Relaxed structures from a DFT study of Fe on Ga's site at the Ga core of the 30° Shockley partial in GaAs (F-43m)

They can include metastable forms and reference structures, such as a clean host or a free molecule. Learned potentials proposed many of the starting structures, and made any amorphous part.

The defect in the dipole's cell (As288FeGa287, charge +1, net moment 4 μB), relaxed in r2SCAN:
576
Lattice="21.4436 -19.6645 0.9696 20.3312 19.6645 -0.8532 0 0 16.0337" pbc="T T T"
As 12.494 9.403 -0.357
Ga 28.722 10.225 -0.29
As 17.196 6.133 -0.181
Ga 26.454 6.942 -0.205
As 19.488 9.395 -0.164
As 26.425 9.391 -0.21
Ga 14.829 10.21 -0.234
Ga 21.804 10.208 -0.159
As 14.855 12.672 -0.211
Ga 24.114 13.478 -0.154
As 21.915 2.852 -0.064
Ga 17.262 3.682 -0.114
Ga 24.217 3.673 -0.09
As 24.151 6.124 -0.148
Ga 19.516 6.942 -0.148
As 21.805 12.662 -0.127
Ga 17.187 13.485 -0.137
As 17.25 15.943 -0.057
As 24.136 15.932 -0.081
Ga 19.583 16.777 -0.027
As 12.971 -0.457 0.143
Ga 15.217 0.413 0.057
Ga 22.033 0.402 0.058
Ga 12.989 -2.918 0.287
Ga 26.88 -2.846 0.258
As 29.295 -6.941 0.409
As 31.636 -3.589 0.412
Ga 10.731 -6.304 0.466
Ga 31.621 -6.078 0.504
As 10.758 -3.896 0.474
As 8.393 -7.007 0.593
Ga 6.1 -2.902 0.716
Ga 33.995 -2.844 0.841
As 6.138 -0.428 0.856
Ga 3.9 0.443 0.96
As 41.22 -0.423 1.091
Ga 38.934 0.417 1.144
As 34.197 -0.385 1.211
As 4.219 2.884 1.199
Ga 6.582 3.685 1.265
As 6.636 6.142 1.37
Ga 34.512 3.77 1.48
As 34.531 6.205 1.522
Ga 8.982 6.924 1.56
Ga 11.328 10.243 1.622
As 11.428 2.807 1.684
As 32.199 3.032 1.677
As 13.69 6.128 1.724
Ga 29.905 6.998 1.662
As 29.892 9.436 1.69
As 9.582 -0.622 1.762
Ga 13.744 3.672 1.801
Ga 27.671 3.683 1.833
As 27.621 6.138 1.79
Ga 16.017 6.944 1.808
As 16.001 9.4 1.785
As 22.96 9.39 1.842
Ga 18.326 10.212 1.837
Ga 25.269 10.204 1.803
As 25.262 12.654 1.832
As 18.434 2.857 1.915
As 25.381 2.854 1.918
Ga 20.745 3.672 1.926
As 20.679 6.124 1.865
Ga 22.99 6.939 1.855
As 18.34 12.669 1.87
Ga 20.66 13.487 1.889
Ga 25.522 0.403 2.025
As 20.709 15.943 1.969
Ga 23.026 16.774 1.952
As 16.281 -0.415 2.117
As 23.223 -0.42 2.062
As 30.051 -0.434 2.051
Ga 11.766 0.394 2.076
Ga 18.579 0.409 2.075
As 18.734 -16.785 2.193
Ga 21.048 -15.954 2.166
As 21.109 -13.499 2.245
As 21.049 -3.684 2.196
Ga 16.412 -2.867 2.219
Ga 23.361 -2.87 2.201
Ga 32.195 0.665 2.15
Ga 16.507 -12.66 2.301
Ga 23.43 -12.682 2.259
As 16.505 -10.213 2.329
As 23.452 -10.225 2.29
Ga 18.816 -9.401 2.287
Ga 25.778 -9.415 2.336
As 25.772 -6.956 2.314
As 18.793 -6.949 2.274
Ga 14.158 -6.156 2.349
Ga 21.105 -6.136 2.26
As 14.119 -3.703 2.306
As 28.066 -3.68 2.304
Ga 28.099 -6.142 2.388
Ga 9.557 -3.01 2.405
Ga 30.404 -2.866 2.38
As 30.448 -10.264 2.489
Ga 11.876 -9.438 2.46
As 11.863 -6.997 2.492
As 32.792 -6.944 2.542
Ga 7.234 -6.201 2.611
As 7.251 -3.757 2.666
Ga 7.492 0.413 2.743
Ga 35.134 -6.164 2.752
As 35.189 -3.702 2.828
Ga 37.544 -2.895 2.924
As 2.83 -0.425 2.97
Ga 0.547 0.422 3.026
As 37.771 -0.435 3.125
Ga 35.503 0.404 3.184
As 7.796 2.826 3.258
As 35.627 2.875 3.436
Ga 33.381 6.995 3.549
Ga 10.171 3.583 3.61
As 10.164 6.068 3.597
Ga 31.044 3.857 3.679
As 31.049 6.267 3.673
Ga 12.493 6.925 3.703
As 12.494 9.401 3.654
Ga 28.735 10.225 3.714
As 14.929 2.853 3.849
As 28.814 2.877 3.849
As 17.19 6.125 3.829
Ga 26.459 6.95 3.801
As 19.489 9.394 3.844
As 26.431 9.4 3.796
Ga 14.826 10.215 3.777
As 14.846 12.68 3.802
As 21.917 2.854 3.941
Ga 17.254 3.671 3.899
Ga 24.216 3.674 3.915
As 24.157 6.126 3.857
Ga 19.511 6.939 3.861
Ga 21.806 10.21 3.85
As 21.816 12.667 3.881
Ga 17.179 13.486 3.875
Ga 24.13 13.487 3.854
As 24.181 15.946 3.925
Ga 28.88 0.415 4.041
As 17.232 15.944 3.962
Ga 19.562 16.775 3.985
As 19.77 -0.417 4.071
As 26.619 -0.43 4.08
Ga 15.06 0.409 4.091
Ga 22.062 0.405 4.055
As 22.184 -16.782 4.164
Ga 17.597 -15.953 4.215
Ga 24.514 -15.953 4.18
As 17.581 -3.689 4.22
As 24.534 -3.693 4.231
Ga 19.882 -2.869 4.191
As 12.735 -0.436 4.199
As 17.642 -13.498 4.289
As 24.583 -13.499 4.266
Ga 19.955 -12.678 4.258
Ga 26.916 -12.689 4.333
As 19.967 -10.223 4.289
Ga 15.351 -9.409 4.346
Ga 22.284 -9.409 4.29
As 15.329 -6.962 4.338
As 22.268 -6.955 4.274
Ga 17.634 -6.14 4.279
Ga 24.588 -6.147 4.302
Ga 12.942 -2.885 4.299
Ga 26.852 -2.877 4.27
As 13.05 -10.237 4.431
As 26.949 -10.228 4.355
As 29.294 -6.946 4.42
As 31.656 -3.624 4.439
Ga 29.283 -9.42 4.467
Ga 10.671 -6.141 4.484
Ga 31.628 -6.108 4.518
As 10.638 -3.662 4.498
As 8.384 -6.993 4.6
Ga 6.17 -2.903 4.719
Ga 34.025 -2.876 4.831
As 6.414 -0.439 4.814
Ga 4.088 0.416 4.933
Ga 32.171 0.645 5.046
As 41.142 -0.424 5.115
As 34.323 -0.43 5.18
Ga 38.856 0.421 5.18
As 4.248 2.872 5.198
Ga 6.597 3.674 5.259
As 6.646 6.135 5.367
Ga 34.52 3.759 5.463
As 34.53 6.196 5.533
As 32.215 2.999 5.619
Ga 8.987 6.923 5.562
Ga 11.329 10.242 5.633
As 11.387 2.784 5.716
As 13.678 6.111 5.739
Ga 29.897 7.009 5.706
As 29.89 9.444 5.71
Ga 13.725 3.648 5.819
Ga 27.65 3.696 5.846
As 27.612 6.146 5.803
Ga 16.01 6.934 5.817
As 15.997 9.393 5.791
Ga 18.324 10.207 5.844
Ga 25.268 10.198 5.812
As 25.257 12.647 5.846
As 18.44 2.856 5.922
As 25.366 2.855 5.93
Ga 20.749 3.672 5.935
As 20.681 6.123 5.872
Ga 22.992 6.936 5.862
As 22.959 9.387 5.85
As 18.341 12.664 5.874
Ga 20.662 13.486 5.892
Ga 23.032 16.781 5.945
As 30.172 -0.388 6.002
Ga 18.597 0.408 6.049
As 20.715 15.943 5.966
As 16.306 -0.421 6.065
As 23.19 -0.425 6.089
Ga 25.474 0.404 6.072
As 18.716 -16.784 6.208
Ga 21.036 -15.953 6.179
As 21.041 -3.688 6.211
Ga 16.414 -2.873 6.212
Ga 23.352 -2.875 6.215
As 21.101 -13.499 6.255
Ga 16.505 -12.664 6.309
Ga 23.422 -12.677 6.269
As 16.503 -10.216 6.342
As 23.449 -10.222 6.298
Ga 18.813 -9.404 6.299
Ga 25.776 -9.412 6.347
As 18.788 -6.952 6.288
As 25.772 -6.953 6.322
Ga 14.163 -6.16 6.344
Ga 21.1 -6.14 6.273
As 14.121 -3.709 6.285
As 28.065 -3.673 6.31
Ga 11.629 0.383 6.273
Ga 11.877 -9.441 6.436
As 11.866 -7.002 6.433
Ga 28.101 -6.137 6.398
Ga 30.393 -2.832 6.357
As 30.45 -10.265 6.497
As 32.791 -6.946 6.561
Ga 7.228 -6.214 6.63
Ga 9.524 -3.009 6.623
As 7.226 -3.774 6.712
Ga 35.128 -6.151 6.769
As 35.169 -3.684 6.863
Ga 37.522 -2.879 6.942
As 2.864 -0.417 6.907
Ga 7.351 0.433 6.944
Ga 0.574 0.422 6.979
As 37.667 -0.414 7.163
As 9.518 -0.616 7.254
Ga 35.37 0.465 7.293
As 7.759 2.852 7.287
As 35.591 2.911 7.465
Ga 10.149 3.601 7.633
As 10.155 6.08 7.609
Ga 33.371 6.999 7.561
Ga 31.063 3.734 7.687
As 31.069 6.183 7.67
Ga 12.489 6.929 7.713
As 12.495 9.402 7.664
Ga 28.722 10.225 7.728
As 17.197 6.132 7.837
Ga 26.452 6.942 7.817
As 26.425 9.391 7.807
Ga 14.829 10.214 7.782
As 14.853 12.678 7.805
As 14.951 2.851 7.857
As 28.799 2.888 7.852
Ga 17.264 3.681 7.905
Ga 24.213 3.672 7.932
As 24.149 6.123 7.87
Ga 19.517 6.941 7.87
As 19.489 9.395 7.853
Ga 21.804 10.207 7.859
As 21.805 12.662 7.89
Ga 17.186 13.488 7.878
Ga 24.114 13.477 7.863
As 24.136 15.931 7.936
Ga 28.966 0.449 7.98
As 21.912 2.851 7.955
As 17.247 15.946 7.957
Ga 19.579 16.779 7.986
As 19.728 -0.416 8.092
As 26.683 -0.416 8.061
Ga 15.219 0.413 8.076
Ga 22.028 0.4 8.079
As 22.191 -16.784 8.163
Ga 17.579 -15.952 8.231
Ga 24.522 -15.956 8.177
As 17.564 -3.685 8.231
As 24.538 -3.688 8.238
Ga 19.869 -2.867 8.202
As 12.973 -0.457 8.161
As 17.637 -13.497 8.301
As 24.587 -13.501 8.266
Ga 19.951 -12.679 8.269
Ga 26.922 -12.699 8.335
As 19.969 -10.225 8.298
Ga 22.285 -9.409 8.3
As 15.314 -6.958 8.35
As 22.271 -6.955 8.283
Ga 17.621 -6.138 8.29
Ga 24.591 -6.143 8.31
Ga 12.99 -2.918 8.305
Ga 26.855 -2.866 8.277
As 13.029 -10.218 8.44
As 26.95 -10.234 8.361
Ga 15.339 -9.409 8.356
As 29.292 -6.945 8.43
As 31.641 -3.598 8.438
Ga 29.283 -9.42 8.474
Ga 10.731 -6.304 8.483
Ga 31.62 -6.083 8.525
As 10.759 -3.896 8.491
As 8.393 -7.007 8.609
Ga 6.1 -2.902 8.733
Ga 33.999 -2.813 8.868
As 6.138 -0.428 8.871
Ga 3.9 0.442 8.975
As 41.203 -0.42 9.095
Ga 38.911 0.418 9.149
As 4.219 2.884 9.216
As 34.151 -0.366 9.262
Ga 6.582 3.685 9.283
As 6.636 6.143 9.387
Ga 34.485 3.76 9.512
As 34.527 6.197 9.544
Ga 8.982 6.926 9.578
Ga 11.327 10.248 9.641
As 11.429 2.807 9.701
As 32.189 2.999 9.688
As 13.69 6.128 9.743
Ga 29.906 6.997 9.688
As 29.893 9.435 9.706
As 9.582 -0.623 9.78
Ga 13.745 3.672 9.819
As 27.62 6.14 9.811
Ga 16.018 6.945 9.824
As 16 9.402 9.8
Ga 25.269 10.204 9.821
As 25.262 12.654 9.849
As 18.437 2.856 9.935
As 25.381 2.856 9.94
Ga 20.748 3.671 9.948
Ga 27.672 3.687 9.884
As 20.681 6.123 9.883
Ga 22.991 6.937 9.875
As 22.961 9.39 9.86
Ga 18.325 10.214 9.853
As 18.338 12.671 9.885
Ga 20.658 13.488 9.904
As 30.039 -0.411 10.009
As 20.707 15.945 9.983
Ga 23.024 16.775 9.968
As 16.286 -0.415 10.137
As 23.223 -0.421 10.085
Ga 11.766 0.394 10.094
Ga 18.586 0.409 10.099
Ga 25.518 0.405 10.06
As 18.724 -16.786 10.209
Ga 21.04 -15.956 10.181
As 21.046 -3.685 10.215
Ga 16.414 -2.867 10.237
Ga 23.357 -2.872 10.223
As 21.105 -13.501 10.261
Ga 16.501 -12.663 10.321
Ga 23.427 -12.684 10.275
As 16.504 -10.215 10.347
As 23.449 -10.228 10.307
Ga 18.814 -9.402 10.305
As 18.791 -6.951 10.291
As 25.767 -6.96 10.331
Ga 21.103 -6.137 10.278
As 14.12 -3.703 10.324
As 28.05 -3.683 10.32
Ga 25.774 -9.417 10.353
Ga 14.159 -6.156 10.367
Ga 28.091 -6.141 10.406
Ga 9.557 -3.011 10.422
Ga 30.367 -2.828 10.361
Ga 32.172 0.658 10.371
As 30.449 -10.262 10.507
Ga 11.878 -9.438 10.478
As 11.864 -6.996 10.509
As 32.792 -6.938 10.563
Ga 7.234 -6.201 10.628
As 7.251 -3.757 10.683
Ga 35.134 -6.154 10.769
As 35.19 -3.695 10.848
Ga 7.491 0.413 10.76
Ga 37.545 -2.89 10.941
As 2.825 -0.424 10.981
Ga 0.54 0.423 11.035
As 37.786 -0.435 11.142
Ga 35.509 0.377 11.224
As 7.796 2.826 11.275
As 35.617 2.862 11.459
Ga 10.171 3.584 11.627
As 10.164 6.069 11.614
Ga 33.38 6.998 11.569
Ga 31.08 3.851 11.707
As 31.054 6.264 11.693
Ga 12.493 6.928 11.72
As 12.494 9.403 11.671
Ga 28.737 10.224 11.732
As 17.19 6.126 11.845
Ga 26.462 6.953 11.82
As 26.432 9.402 11.814
Ga 14.826 10.217 11.792
As 14.847 12.681 11.817
As 14.929 2.853 11.866
As 28.841 2.87 11.872
Ga 17.255 3.671 11.917
Ga 24.225 3.672 11.94
As 24.161 6.125 11.878
Ga 19.511 6.94 11.879
As 19.489 9.395 11.86
Ga 21.806 10.212 11.867
As 21.815 12.668 11.897
Ga 17.179 13.487 11.892
Ga 24.129 13.488 11.87
As 24.179 15.947 11.941
Ga 28.924 0.394 12.039
As 21.924 2.854 11.963
As 17.233 15.944 11.978
Ga 19.562 16.775 12.002
As 19.783 -0.415 12.097
As 26.644 -0.42 12.106
Ga 15.06 0.409 12.108
Ga 22.082 0.405 12.087
As 22.181 -16.782 12.179
Ga 17.579 -15.956 12.233
Ga 24.512 -15.952 12.195
As 17.584 -3.687 12.238
As 24.536 -3.691 12.249
Ga 19.886 -2.866 12.211
As 12.735 -0.436 12.216
As 17.642 -13.5 12.306
As 24.583 -13.498 12.283
Ga 19.953 -12.679 12.275
Ga 26.916 -12.687 12.35
As 19.967 -10.223 12.306
Ga 22.284 -9.409 12.307
As 22.269 -6.954 12.292
Ga 17.636 -6.138 12.297
Ga 24.589 -6.144 12.32
Ga 12.943 -2.885 12.316
Ga 26.852 -2.866 12.29
As 13.052 -10.234 12.449
As 26.95 -10.225 12.371
Ga 15.353 -9.406 12.363
As 15.332 -6.96 12.356
As 29.298 -6.935 12.435
As 31.658 -3.582 12.434
Ga 29.284 -9.411 12.483
Ga 10.672 -6.141 12.5
Ga 31.626 -6.07 12.528
As 10.638 -3.662 12.514
As 8.385 -6.993 12.617
Ga 6.168 -2.903 12.735
As 6.41 -0.439 12.83
Ga 34.041 -2.851 12.857
Ga 4.083 0.417 12.947
Ga 32.26 0.639 12.861
As 41.153 -0.424 13.132
Ga 38.871 0.42 13.196
As 4.247 2.873 13.213
As 34.388 -0.433 13.252
Ga 6.596 3.675 13.275
As 6.646 6.137 13.383
Ga 34.511 3.764 13.481
As 34.539 6.201 13.549
As 32.235 2.967 13.645
Ga 8.987 6.926 13.578
Ga 11.327 10.251 13.647
As 11.386 2.784 13.732
Ga 29.904 7.011 13.721
As 29.892 9.445 13.728
Ga 13.724 3.648 13.835
As 13.678 6.111 13.754
As 27.62 6.148 13.819
Ga 16.009 6.934 13.833
As 15.997 9.393 13.807
Ga 25.268 10.2 13.829
As 18.441 2.858 13.939
Ga 27.679 3.698 13.862
As 20.682 6.124 13.889
Ga 22.992 6.937 13.879
As 22.959 9.388 13.867
Ga 18.324 10.207 13.861
As 25.256 12.648 13.863
As 18.341 12.665 13.89
Ga 20.662 13.486 13.909
As 30.273 -0.315 14.019
As 25.389 2.858 13.954
Ga 20.75 3.673 13.952
As 20.715 15.943 13.983
Ga 23.032 16.781 13.962
As 16.307 -0.42 14.082
As 23.233 -0.415 14.122
Ga 18.598 0.409 14.067
Ga 25.536 0.408 14.115
As 18.717 -16.782 14.222
Ga 21.034 -15.951 14.194
As 21.051 -3.681 14.23
Ga 16.415 -2.871 14.229
Ga 23.363 -2.867 14.236
As 21.104 -13.497 14.271
Ga 16.509 -12.658 14.326
Ga 23.424 -12.674 14.285
As 23.453 -10.218 14.315
Ga 18.817 -9.399 14.316
As 18.793 -6.947 14.306
As 25.78 -6.945 14.338
Ga 21.106 -6.134 14.29
As 14.122 -3.707 14.301
As 28.083 -3.654 14.322
Ga 11.627 0.383 14.289
As 16.508 -10.211 14.359
Ga 25.78 -9.406 14.364
As 11.867 -6.999 14.45
Ga 14.164 -6.159 14.36
Ga 28.108 -6.119 14.411
Ga 30.402 -2.766 14.352
As 30.451 -10.262 14.512
Ga 11.878 -9.438 14.452
As 32.789 -6.935 14.57
Ga 7.228 -6.214 14.647
Ga 9.524 -3.009 14.639
As 7.225 -3.774 14.728
Ga 35.13 -6.155 14.787
As 35.179 -3.694 14.878
As 2.867 -0.417 14.925
Ga 37.529 -2.88 14.962
Ga 0.578 0.423 14.998
Ga 7.349 0.433 14.96
As 37.718 -0.419 15.197
As 9.516 -0.616 15.27
Ga 35.438 0.46 15.286
As 7.758 2.852 15.303
As 35.607 2.911 15.473
Ga 10.148 3.601 15.649
As 10.155 6.08 15.625
Ga 33.374 7.002 15.569
Ga 31.065 3.727 15.665
As 31.073 6.181 15.688
Ga 12.489 6.929 15.728
As 28.812 2.834 15.862
As 14.95 2.851 15.872
Fe 29.105 0.427 16.008
As 19.732 -0.414 16.106
As 26.801 -0.384 16.116
As 22.193 -16.782 16.179
Ga 24.523 -15.955 16.193
Ga 17.589 -15.948 16.248
As 17.566 -3.683 16.248
Ga 19.871 -2.865 16.218
As 17.644 -13.494 16.317
As 24.588 -13.5 16.282
Ga 19.956 -12.675 16.285
As 19.974 -10.22 16.315
Ga 22.291 -9.403 16.317
As 22.28 -6.947 16.3
Ga 17.623 -6.136 16.307
Ga 24.602 -6.134 16.326
As 24.558 -3.675 16.256
Ga 26.923 -12.697 16.351
As 26.952 -10.232 16.377
Ga 15.341 -9.406 16.371
As 15.315 -6.956 16.366
As 13.03 -10.215 16.457
Ga 29.284 -9.417 16.489
